Relaxed crystal structures

HfCr2 (Fd-3m), relaxed in PBEsol:
{"group": "Fd-3m", "origin": 2, "cell": {"a": 7.006}, "sites": [["Hf", "8a", 0.125, 0.125, 0.125], ["Cr", "16d", 0.5, 0.5, 0.5]]}

Al (Fd-3m), no spin, relaxed in r2SCAN:
{"group": "Fd-3m", "origin": 2, "cell": {"a": 7.377}, "sites": [["Al", "8a", 0.125, 0.125, 0.125], ["Al", "16d", 0.5, 0.5, 0.5]]}
